Relaxed crystal structures

CuBrCl (Cmc21), relaxed in r2SCAN+D4:
{"group": "Cmc2_1", "cell": {"a": 3.38, "b": 7.062, "c": 11.905}, "sites": [["Cu", "4a", 0, 0.149, 0], ["Br", "4a", 0, 0.2292, 0.3752], ["Cl", "4a", 0, 0.4578, 0.6124]]}

CuBr2 (C2/m), relaxed in r2SCAN+D4:
{"group": "C2/m", "cell": {"a": 7.194, "b": 3.478, "c": 7.096, "beta": 120.46}, "sites": [["Cu", "2a", 0, 0, 0], ["Br", "4i", 0.5067, 0, 0.2398]]}

CuF2 (P21/c), relaxed in r2SCAN+D4:
{"group": "P2_1/c", "cell": {"a": 3.32, "b": 4.517, "c": 5.292, "beta": 120.72}, "sites": [["Cu", "2a", 0, 0, 0], ["F", "4e", 0.2487, 0.3027, 0.289]]}

CuF2 (Pbca), relaxed in r2SCAN+D4:
{"group": "Pbca", "cell": {"a": 4.665, "b": 5.057, "c": 5.5}, "sites": [["Cu", "4a", 0, 0, 0], ["F", "8c", 0.175, 0.187, 0.3797]]}

CuF2 (P42/n), relaxed in r2SCAN+D4:
{"group": "P4_2/n", "origin": 2, "cell": {"a": 6.379, "c": 3.272}, "sites": [["Cu", "4c", 0, 0, 0], ["F", "8g", 0.2945, -0.0037, 0.0447]]}

CuF2 (Pna21), relaxed in r2SCAN+D4:
{"group": "Pna2_1", "cell": {"a": 9.244, "b": 3.306, "c": 4.404}, "sites": [["Cu", "4a", 0.8738, 0.1949, 0], ["F", "4a", 0.0169, 0.2291, 0.3064], ["F", "4a", 0.7303, 0.1337, 0.6943]]}

CuF2 (Pbcn), relaxed in r2SCAN+D4:
{"group": "Pbcn", "cell": {"a": 4.481, "b": 5.343, "c": 5.636}, "sites": [["Cu", "4c", 0, 0.1567, 0.25], ["F", "8d", 0.2565, 0.4001, 0.3863]]}

CuBr2 (P21/c), relaxed in r2SCAN+D4:
{"group": "P2_1/c", "cell": {"a": 6.279, "b": 3.865, "c": 6.329, "beta": 107.4}, "sites": [["Cu", "2a", 0, 0, 0], ["Br", "4e", 0.2374, 0.4206, 0.2613]]}

CuF2 (I41/amd), relaxed in r2SCAN+D4:
{"group": "I4_1/amd", "origin": 1, "cell": {"a": 3.759, "c": 10.423}, "sites": [["Cu", "4a", 0, 0, 0], ["F", "8e", 0, 0, 0.2266]]}

CuCl2 (P21/c), relaxed in r2SCAN+D4:
{"group": "P2_1/c", "cell": {"a": 3.849, "b": 5.559, "c": 6.223, "beta": 118.18}, "sites": [["Cu", "2a", 0, 0, 0], ["Cl", "4e", 0.2422, 0.3197, 0.2687]]}

CuF2 (P21/c), relaxed in r2SCAN+rVV10:
{"group": "P2_1/c", "cell": {"a": 3.31, "b": 4.509, "c": 5.285, "beta": 120.89}, "sites": [["Cu", "2a", 0, 0, 0], ["F", "4e", 0.2497, 0.3045, 0.2879]]}

CuCl2 (C2/m), relaxed in r2SCAN+D4:
{"group": "C2/m", "cell": {"a": 6.842, "b": 3.289, "c": 6.792, "beta": 121.89}, "sites": [["Cu", "2a", 0, 0, 0], ["Cl", "4i", 0.5083, 0, 0.2354]]}
